Relaxed structures from a DFT study of randomly placed S atoms on N sites in HfN (Fm-3m); 12.0 per 100 lattice sites, or 24% of the N sites

They can include metastable forms, forms that only their symmetry keeps from distorting, and reference structures, such as a clean host or a free molecule. Many lattices were held, and may come from another functional. Learned potentials proposed many of the starting structures, and made any amorphous part.

A periodic cell (104 Hf, 79 N and 25 S atoms), relaxed in PBEsol with the lattice free:
208
Lattice="7.0318 -9.2947 6.9868 -11.6315 -6.9593 -0.0724 4.6166 -7.0201 -11.6387" pbc="T T T"
Hf -2.554 -11.477 -9.453
N -4.767 -16.362 -9.433
S -2.237 -14.003 -9.38
N -4.659 -11.692 -9.369
S -0.026 -11.608 -9.411
N -2.277 -9.275 -9.39
Hf -6.776 -11.931 -9.29
Hf 2.497 -11.71 -9.277
N 2.383 -9.441 -9.327
Hf 4.679 -9.366 -9.31
N 4.584 -7.156 -9.331
Hf -4.797 -14.051 -9.134
Hf 0.053 -9.142 -9.101
Hf 2.34 -7.229 -9.098
Hf 0.372 -13.965 -9.002
S -2.257 -16.21 -7.243
Hf -2.348 -9.336 -7.155
Hf -2.341 -18.73 -7.139
Hf -4.781 -16.333 -7.085
N -6.947 -11.722 -7.102
N 6.977 -11.696 -7.112
N -2.306 -11.566 -7.051
Hf 2.355 -9.394 -7.086
Hf 4.675 -7.104 -7.089
Hf 0.281 -16.346 -7.002
N 2.463 -16.305 -7.004
Hf 2.427 -13.983 -6.969
N 4.682 -13.988 -7.014
Hf 6.942 -13.98 -7.038
N 2.385 -11.693 -6.978
Hf 4.667 -11.688 -7.008
Hf -4.623 -11.625 -7.018
N -0.001 -9.351 -7.004
N 4.619 -9.417 -7.008
N -4.538 -9.331 -7.033
Hf -0.02 -7.043 -6.992
N -4.618 -13.957 -6.944
N 0.071 -13.973 -6.926
Hf 0.044 -11.651 -6.888
N 2.346 -7.109 -6.885
Hf 2.344 -4.895 -6.855
Hf -2.331 -13.734 -6.847
Hf 0.024 -18.802 -4.983
N -2.317 -18.572 -4.991
Hf -6.948 -11.441 -4.968
Hf 0.143 -4.878 -4.952
Hf 9.298 -13.856 -4.91
Hf 6.989 -11.7 -4.914
Hf 0.043 -9.365 -4.899
N 0.009 -20.963 -4.762
Hf 2.326 -20.797 -4.754
Hf 4.522 -18.648 -4.756
Hf -2.56 -16.268 -4.804
Hf 6.747 -16.082 -4.812
Hf -0.003 -13.801 -4.846
Hf -0.026 -23.179 -4.734
N 2.302 -18.588 -4.742
N -4.669 -16.252 -4.73
Hf 2.487 -16.318 -4.711
N 4.626 -16.296 -4.699
N -2.294 -14.003 -4.651
N 2.338 -14.037 -4.673
Hf 4.638 -13.96 -4.717
Hf -4.514 -13.892 -4.722
N 6.946 -13.906 -4.743
Hf -2.313 -11.788 -4.684
Hf 2.296 -11.82 -4.696
N 4.628 -11.741 -4.744
N -4.636 -11.606 -4.721
N -0.004 -11.61 -4.664
Hf 4.888 -9.555 -4.741
Hf -4.826 -9.302 -4.698
N -0.089 -7.074 -4.686
N -4.691 -7.038 -4.709
S 7.029 -18.549 -4.571
S 9.176 -16.365 -4.583
Hf -9.161 -9.286 -4.575
S -2.365 -9.347 -4.617
S 2.438 -9.308 -4.577
N -7 -9.23 -4.634
S 4.619 -7.009 -4.591
Hf -2.319 -6.93 -4.622
Hf 2.107 -6.838 -4.604
N 2.393 -4.605 -4.64
S -0.029 -16.324 -4.529
Hf -2.43 -18.586 -2.843
N 2.261 -11.663 -2.451
S -6.953 -11.642 -2.475
Hf 4.441 -11.632 -2.495
N -4.731 -9.286 -2.463
Hf -4.678 -6.956 -2.475
N -7.032 -6.894 -2.503
S 0.003 -18.77 -2.427
Hf 2.492 -18.61 -2.394
Hf 4.667 -16.345 -2.367
S -0.048 -14.09 -2.367
N 4.646 -14.007 -2.442
S 9.362 -14.041 -2.383
N -4.729 -13.911 -2.358
Hf -2.519 -13.749 -2.395
S 6.855 -11.667 -2.438
Hf -4.486 -11.622 -2.402
S -0.026 -9.276 -2.364
N -9.293 -9.247 -2.36
Hf -6.996 -9.104 -2.351
S -0.187 -4.454 -2.433
N 2.504 -16.328 -2.344
N 6.978 -16.305 -2.33
S -2.191 -16.222 -2.326
Hf -4.77 -16.148 -2.283
Hf 6.845 -14.172 -2.312
Hf 2.463 -14.019 -2.344
Hf 0.003 -11.675 -2.337
N -2.286 -11.539 -2.342
N 4.655 -9.371 -2.34
N -2.352 -6.99 -2.313
N 2.341 -7.022 -2.275
Hf 0.019 -6.883 -2.289
Hf 2.245 -4.731 -2.329
Hf -2.623 -4.739 -2.189
Hf -2.531 -9.274 -2.094
Hf 2.484 -9.28 -2.06
Hf 4.638 -7.173 -2.079
Hf 0.037 -2.003 -2.106
Hf 0.382 -16.416 -1.981
Hf 2.084 -11.746 -0.25
Hf -4.739 -9.543 -0.253
Hf -6.921 -6.86 -0.315
Hf -4.805 -4.659 -0.304
S -2.187 -18.593 -0.202
Hf 4.634 -14.191 -0.202
N -7.033 -9.298 -0.199
N 2.312 -14.031 -0.051
N 6.998 -14.04 -0.13
Hf -4.634 -13.914 -0.05
N -4.654 -11.71 -0.051
Hf -9.351 -9.531 -0.137
N -7.059 -4.591 -0.135
N 4.725 -16.38 -0.041
Hf 2.436 -16.317 0.012
N -4.643 -16.148 -0.005
N -2.33 -13.868 -0.026
Hf -6.985 -11.657 0.029
Hf -2.317 -11.631 -0.013
N -0.104 -11.623 0.014
Hf 7.004 -11.45 -0.014
S -9.278 -7.001 0.004
Hf -2.078 -6.93 -0.026
Hf 2.303 -6.95 -0.001
N 2.344 -4.746 -0.011
Hf -2.123 -2.587 -0.022
Hf 0.284 -18.603 0.089
N 0.054 -16.265 0.127
Hf -0.004 -13.927 0.115
S 4.554 -11.682 0.093
N -2.289 -9.3 0.066
N 2.337 -9.288 0.117
Hf 4.666 -9.162 0.054
S -4.543 -7.072 0.093
N 0.102 -7.025 0.056
N 4.654 -6.939 0.103
N -2.278 -4.739 0.058
Hf 0.069 -4.724 0.096
N 0.05 -2.367 0.09
Hf -2.355 -16.062 0.17
Hf 0.056 -9.329 0.156
Hf -7.235 -9.512 1.931
Hf 2.175 -14.14 2.248
N -6.969 -11.683 2.242
S 2.333 -11.635 2.203
S -4.725 -9.271 2.209
Hf 0.016 -16.267 2.279
N -2.298 -16.213 2.317
Hf -4.641 -16.097 2.262
N -4.642 -13.904 2.259
Hf -2.315 -13.894 2.298
N -0.057 -13.928 2.327
S 4.684 -13.758 2.29
Hf -4.599 -11.725 2.273
N -2.351 -11.617 2.281
Hf -0.148 -11.599 2.327
Hf -2.182 -9.292 2.296
N 4.693 -9.109 2.327
N -2.103 -6.995 2.331
Hf 0.052 -6.986 2.345
N 2.36 -6.932 2.305
Hf 4.662 -6.942 2.314
Hf 2.333 -4.686 2.307
S 7.049 -11.676 2.418
N 0.069 -9.283 2.364
Hf 2.378 -9.136 2.355
N 0.09 -4.685 2.35
Hf 4.694 -11.256 2.705
Hf -2.318 -16.188 4.463
N 2.217 -13.907 4.468
N -4.615 -11.631 4.486
N 4.683 -6.933 4.533
N -4.641 -16.092 4.573
Hf -4.582 -13.927 4.551
N -2.306 -13.902 4.586
Hf -0.006 -13.905 4.575
Hf -2.287 -11.605 4.58
N -0.012 -11.597 4.602
Hf 2.307 -11.551 4.645
Hf 0.023 -9.291 4.607
N 2.313 -9.214 4.618
Hf 4.651 -9.174 4.583
N 4.69 -11.57 4.825

A periodic cell (104 Hf, 79 N and 25 S atoms), relaxed in PBEsol with the lattice free:
208
Lattice="-11.6104 0.027 -6.9272 -4.7309 9.3195 9.3447 4.68 9.2812 -9.332" pbc="T T T"
Hf -4.892 8.919 -13.883
N -7.009 9.273 -13.929
N 0.175 9.306 -11.73
Hf -4.65 6.803 -11.6
Hf -9.19 6.927 -11.566
N -9.155 9.246 -11.583
Hf -7.042 9.278 -11.588
Hf -9.241 11.499 -11.559
N -7 11.557 -11.589
N -6.931 6.935 -11.508
Hf -1.982 9.042 -11.502
S -4.508 9.323 -11.545
Hf -4.833 11.804 -11.329
Hf -2.231 6.945 -9.492
Hf 0.142 9.237 -9.502
Hf -2.117 11.344 -9.374
S -6.876 4.641 -9.326
Hf -9.381 4.696 -9.277
N -9.15 7.025 -9.279
N -4.627 7.019 -9.279
Hf -6.957 7.155 -9.287
N -2.296 9.175 -9.319
N 2.345 9.279 -9.339
N -6.968 9.363 -9.253
Hf -7.043 11.623 -9.251
Hf -9.19 9.331 -9.226
N -9.243 11.639 -9.243
N -4.726 11.647 -9.175
N -7.05 13.935 -9.223
Hf -4.706 9.278 -9.103
Hf -9.299 13.962 -9.111
N -6.938 2.353 -7.053
Hf -9.28 2.55 -7.113
S -2.229 6.931 -7.055
Hf -2.673 9.338 -7.123
S -0.15 9.32 -7.069
Hf -2.513 4.463 -6.992
N -9.231 4.73 -6.977
N -4.681 4.711 -6.979
N 2.471 6.938 -6.988
N -11.555 6.959 -7.029
Hf -9.239 6.968 -6.992
N -6.977 7 -7.01
Hf 2.456 9.249 -7.011
N -9.283 9.303 -7.021
Hf -6.986 9.342 -6.953
N 2.437 11.516 -7.011
Hf -4.817 11.631 -6.962
S -2.276 11.769 -7.023
Hf -6.899 4.675 -6.854
Hf -4.763 7.009 -6.946
Hf 0.32 6.974 -6.886
N -4.826 9.334 -6.871
Hf -11.619 9.365 -6.877
Hf -9.329 11.625 -6.927
N -7.045 11.631 -6.942
Hf 0.293 11.658 -6.882
N -9.338 13.872 -6.904
Hf -6.996 13.928 -6.925
N -4.792 13.974 -6.91
Hf -9.153 16.081 -6.939
S -11.639 16.321 -6.868
N -6.969 16.267 -6.91
Hf -2.63 14.204 -6.706
Hf -6.703 2.546 -4.885
Hf -11.355 6.743 -4.869
Hf -6.981 6.997 -4.79
Hf -9.164 9.283 -4.845
N -11.537 4.557 -4.663
N -2.26 4.566 -4.663
N -6.92 4.745 -4.688
Hf -4.588 4.669 -4.658
Hf -9.271 4.76 -4.676
Hf -2.371 6.732 -4.677
N -9.193 6.991 -4.688
Hf 0.314 9.22 -4.702
N -9.345 11.615 -4.71
Hf -9.363 13.937 -4.657
N -11.634 13.957 -4.672
S -9.206 2.228 -4.584
Hf -11.724 2.344 -4.612
N -4.507 2.419 -4.627
N 0.118 6.928 -4.643
N -4.662 6.991 -4.642
N -7.005 9.334 -4.624
S -2.284 9.314 -4.578
Hf -4.844 9.351 -4.617
Hf -7.052 11.643 -4.629
N -4.74 11.605 -4.609
Hf -11.649 11.734 -4.61
N 0.063 11.684 -4.636
Hf -2.353 11.864 -4.626
Hf -4.727 13.787 -4.568
N -7.044 13.878 -4.618
N -9.445 16.099 -4.597
Hf -7.231 16.07 -4.595
S -4.757 16.319 -4.634
Hf 0.081 4.659 -4.511
Hf -0.229 13.998 -4.454
N -2.469 14.115 -4.517
S -11.658 9.211 -4.445
Hf -11.691 16.22 -4.375
S -7.032 2.215 -2.458
Hf -6.892 4.67 -2.504
Hf -9.373 11.818 -2.528
N -2.254 2.308 -2.359
N -4.603 4.637 -2.411
Hf 0.292 6.799 -2.374
S -0.146 9.306 -2.352
Hf 0.214 11.801 -2.41
Hf -11.688 13.923 -2.446
N -7.018 16.175 -2.354
Hf -0.067 16.326 -2.414
Hf -4.49 2.348 -2.331
Hf 0.021 2.339 -2.342
Hf -11.507 4.517 -2.252
Hf -2.319 4.53 -2.312
N -9.238 4.611 -2.28
N -0.026 4.586 -2.316
Hf -4.598 6.942 -2.308
S -11.816 7.029 -2.35
S -2.15 7.009 -2.324
S -7.02 7.106 -2.271
S -9.424 9.293 -2.302
N -4.771 9.328 -2.269
Hf -6.881 9.575 -2.255
N -11.733 11.726 -2.267
N -7.081 11.726 -2.296
Hf -4.822 11.663 -2.298
Hf -7.028 13.934 -2.308
N -13.973 13.982 -2.251
N -9.341 13.957 -2.296
N -4.722 13.961 -2.338
Hf -2.392 14.18 -2.281
N -2.345 16.381 -2.293
Hf -9.399 6.73 -2.241
S -2.301 11.705 -2.21
N -0.057 14.035 -2.241
Hf -4.64 16.276 -2.159
Hf -11.963 9.565 -2.013
Hf -2.678 9.334 -1.95
Hf -4.443 4.611 -0.189
Hf -4.696 13.975 -0.153
N -2.221 4.647 -0.091
Hf 0.02 4.61 -0.08
Hf -0.164 0.213 -0.038
N -4.579 2.281 -0.033
Hf -2.336 2.311 -0.037
N 0.009 2.377 -0.035
N -9.368 6.923 -0.01
Hf -14.121 9.35 -0.008
N -0.042 11.585 -0.008
N -14.109 11.703 0.028
S -9.4 11.654 -0.028
Hf -0.085 13.762 0.003
N -6.923 13.946 -0.002
Hf -2.519 16.267 0.017
S -6.972 4.631 0.064
Hf -9.53 4.685 0.095
N -4.721 7.009 0.084
Hf -2.465 7.042 0.05
N -11.7 9.265 0.098
Hf -4.757 9.336 0.075
N -7.012 9.397 0.068
Hf -11.93 11.484 0.106
Hf -6.861 11.665 0.07
N -4.672 11.669 0.084
N -2.39 13.963 0.056
Hf -9.111 14.168 0.08
N -4.701 16.246 0.096
N -14.027 7.006 0.192
Hf -11.703 6.988 0.188
Hf -6.99 7.17 0.242
Hf -9.284 9.14 0.214
N -2.433 9.347 0.198
Hf -2.437 11.647 0.252
Hf -2.139 4.447 2.083
Hf -9.399 7.015 2.212
Hf -11.432 9.354 2.219
S -4.713 4.771 2.33
S -4.746 13.928 2.348
Hf -4.858 7.23 2.404
S -13.971 9.345 2.435
N -9.268 9.362 2.444
Hf -7.067 9.372 2.377
N -4.801 9.371 2.41
Hf -2.556 9.486 2.374
Hf -4.706 11.502 2.41
N -7.009 11.595 2.374
N -2.374 11.699 2.44
Hf -2.237 13.967 2.351
S -2.297 6.963 2.486
N -7.094 7.119 2.482
Hf -9.339 11.689 2.47
S -2.4 4.731 4.607
Hf -6.93 7.065 4.734
N -4.798 7.085 4.693
S -11.758 9.325 4.703
N -7.003 9.393 4.713
Hf -9.187 9.539 4.704
N -2.545 9.454 4.676
Hf -7.009 11.696 4.676
N -4.731 11.678 4.717
Hf -2.437 11.702 4.684
Hf -4.763 9.4 4.752
Hf -2.663 7.25 4.952
Hf -7.04 9.335 7.042
N -4.783 9.379 7.036

A periodic cell (104 Hf, 79 N and 25 S atoms), relaxed in PBEsol with the lattice free:
208
Lattice="-0.0186 -9.3119 9.3202 -4.6598 9.2956 9.3131 -13.9767 -2.3382 -2.3125" pbc="T T T"
Hf -13.964 -4.651 0.045
Hf -11.69 -2.336 0.019
Hf -9.395 -0.219 0.011
N -11.691 -0.094 0.043
Hf -4.666 -0.057 0.036
N -13.949 -2.361 0.056
N -9.37 -2.416 0.084
N -2.309 -0.034 0.1
Hf -13.988 -0.061 0.213
Hf -7.303 0.223 2.107
N -13.972 -4.638 2.316
N -9.372 -4.613 2.334
Hf -11.679 -4.503 2.33
Hf -9.499 -2.368 2.329
N -11.711 -2.305 2.326
S -6.964 -2.31 2.35
Hf -11.631 -0.068 2.34
N -9.441 -0.019 2.315
Hf -2.192 -0.006 2.31
N -11.619 2.242 2.35
N -2.328 2.171 2.349
Hf -4.426 -2.502 2.373
Hf -13.962 -2.359 2.351
N -2.232 -2.31 2.362
N -13.963 -0.053 2.39
Hf -13.792 2.262 2.361
S -4.771 -0.034 2.471
Hf -9.404 2.351 2.505
Hf -6.933 2.319 4.406
N -9.361 -6.865 4.614
Hf -13.92 -4.668 4.587
N -11.684 -4.615 4.591
Hf -9.488 -4.637 4.616
N -2.307 -4.519 4.589
N -13.933 -2.335 4.553
Hf -11.634 -2.314 4.631
N -9.331 -2.346 4.638
Hf -13.966 -0.01 4.621
N -11.677 -0.031 4.627
S -6.941 -0.015 4.596
N -2.235 -0.049 4.639
Hf -16.361 2.29 4.65
Hf -11.668 2.252 4.645
N -9.361 2.286 4.632
N -4.625 2.29 4.609
N -11.774 4.491 4.648
N -13.996 -6.943 4.672
S -6.986 -4.695 4.74
Hf -4.482 -4.582 4.679
Hf -0.144 -4.574 4.662
N -4.572 -2.334 4.664
Hf -2.286 -2.297 4.69
Hf -9.454 -0.055 4.658
N -16.185 -0.034 4.67
N -13.954 2.244 4.672
Hf -2.323 2.163 4.667
Hf -14.038 4.443 4.666
Hf -9.524 4.603 4.655
Hf -4.664 4.634 4.723
S -7.092 4.648 4.752
N -16.336 4.675 4.757
Hf -11.725 -6.947 4.897
Hf -6.93 -2.337 4.925
Hf -4.435 -0.048 4.925
Hf -13.865 -2.344 6.733
Hf -9.375 -6.875 6.828
Hf -11.65 -4.62 6.815
Hf -2.308 -4.642 6.816
Hf -9.52 2.348 6.76
Hf -4.425 2.339 6.824
Hf -11.686 4.621 6.792
Hf -4.651 -6.782 6.927
N -13.864 -4.578 6.923
Hf -9.313 -2.368 6.918
Hf -4.607 -2.374 6.883
N -11.589 -2.331 6.915
N -2.252 -2.292 6.898
N -13.872 -0.023 6.874
Hf -11.659 -0.049 6.928
N -9.323 -0.011 6.865
N -11.68 2.277 6.943
S -14.059 -9.28 7.025
N -7.035 -6.996 7.008
N -2.373 -6.961 7.012
Hf -13.811 -6.767 6.993
N -9.304 -4.623 6.966
N -4.642 -4.601 7.014
N -16.206 -2.313 6.974
Hf -16.051 -0.202 6.96
Hf -2.268 0.029 6.953
S -16.334 2.315 7.008
Hf -13.835 2.319 6.998
S -6.974 2.339 7.002
N -13.995 4.62 6.997
N -9.336 4.598 6.979
N -4.696 4.701 7.029
Hf -16.285 4.81 7.008
Hf -9.341 6.79 6.983
Hf -4.649 6.985 7.002
Hf -11.555 -9.357 7.06
N -9.404 -9.289 7.081
Hf -7.249 -9.3 7.1
N -11.641 -6.981 7.105
N -6.944 -2.414 7.124
Hf -6.948 -0.21 7.119
N -4.603 -0.002 7.074
Hf -18.619 6.814 7.083
Hf -6.981 -4.648 7.173
Hf -6.951 4.891 7.224
Hf -13.992 6.892 7.188
Hf -2.039 -2.072 9.043
Hf -9.294 -0.197 9.036
Hf -14.007 0.166 9.115
Hf -11.673 7.14 9.129
S -2.336 -4.59 9.245
S -13.992 -2.392 9.221
Hf -11.466 -2.199 9.246
N -11.635 -0.044 9.169
S -11.631 4.626 9.25
N -7.061 -9.243 9.275
N -14.067 -7.16 9.33
Hf -11.872 -7.211 9.322
N -4.71 -7.09 9.295
Hf -2.583 -7.126 9.345
S -9.362 -7.005 9.316
Hf -6.835 -7.015 9.274
S -11.577 -4.709 9.307
Hf -9.145 -4.492 9.308
N -9.285 -2.353 9.286
Hf -7.105 -2.299 9.328
N -6.94 -0.056 9.313
Hf -4.637 0.05 9.253
Hf -11.867 2.11 9.277
S -9.369 2.335 9.306
N -14.067 2.383 9.341
S -4.512 2.477 9.316
N -16.381 4.647 9.343
Hf -14.183 4.639 9.346
Hf -9.113 4.852 9.329
N -9.336 7.014 9.346
Hf -7.016 7.016 9.347
N -4.665 7.034 9.349
Hf -4.817 -4.864 9.357
N -6.985 -4.661 9.358
S -4.552 -2.393 9.425
Hf -16.512 -2.14 9.396
N -16.331 0.029 9.357
Hf -16.333 2.274 9.366
N -6.978 4.646 9.429
Hf -4.85 4.915 9.354
Hf -13.983 -4.945 9.461
Hf -6.916 2.219 9.576
Hf -11.616 -0.039 11.419
N -7.054 -6.926 11.508
Hf -7.017 -4.694 11.54
S -9.201 0.024 11.48
Hf -6.747 -0.028 11.517
S -16.251 -6.982 11.625
Hf -2.351 -4.968 11.62
N -9.333 -4.709 11.647
Hf -13.856 -2.641 11.639
N -11.606 -2.445 11.584
S -2.425 -2.357 11.59
N -7.069 -2.344 11.646
N -11.581 2.209 11.611
Hf -4.685 -6.848 11.673
N -13.999 -4.842 11.718
N -4.736 -4.659 11.697
Hf -9.351 -2.51 11.69
N -16.258 -2.362 11.692
Hf -16.563 -0.22 11.681
S -14.082 -0.059 11.659
N -4.638 -0.043 11.679
Hf -13.781 2.479 11.658
Hf -11.686 4.423 11.658
N -9.287 4.647 11.666
Hf -6.941 4.679 11.659
N -4.68 4.687 11.683
Hf -11.668 -4.738 11.81
S -16.279 2.273 11.776
N -7.001 2.376 11.763
Hf -4.699 2.373 11.822
Hf -16.341 -4.5 11.869
Hf -9.337 2.504 11.882
Hf -4.892 -2.461 11.953
S -11.915 -0.197 13.892
Hf -9.484 -0.086 13.875
Hf -11.5 -2.593 13.975
N -9.311 -2.407 13.988
Hf -16.54 -2.316 14.025
S -14.028 -2.294 14.04
Hf -7.049 -2.294 14.011
N -16.479 0.006 14.042
Hf -4.551 -0.032 14.006
S -7.03 0.125 14.027
Hf -11.631 2.218 14.007
N -9.333 2.366 14.041
N -4.789 2.367 13.989
Hf -7.026 2.564 13.998
N -4.682 -2.31 14.126
Hf -14.306 0.271 14.19
Hf -4.724 2.392 16.142
N -11.675 -2.387 16.246
N -16.349 -2.302 16.339
S -9.365 -0.004 16.267
N -6.993 -2.224 16.365
N -4.713 0.027 16.372
Hf -6.839 -0.017 16.548
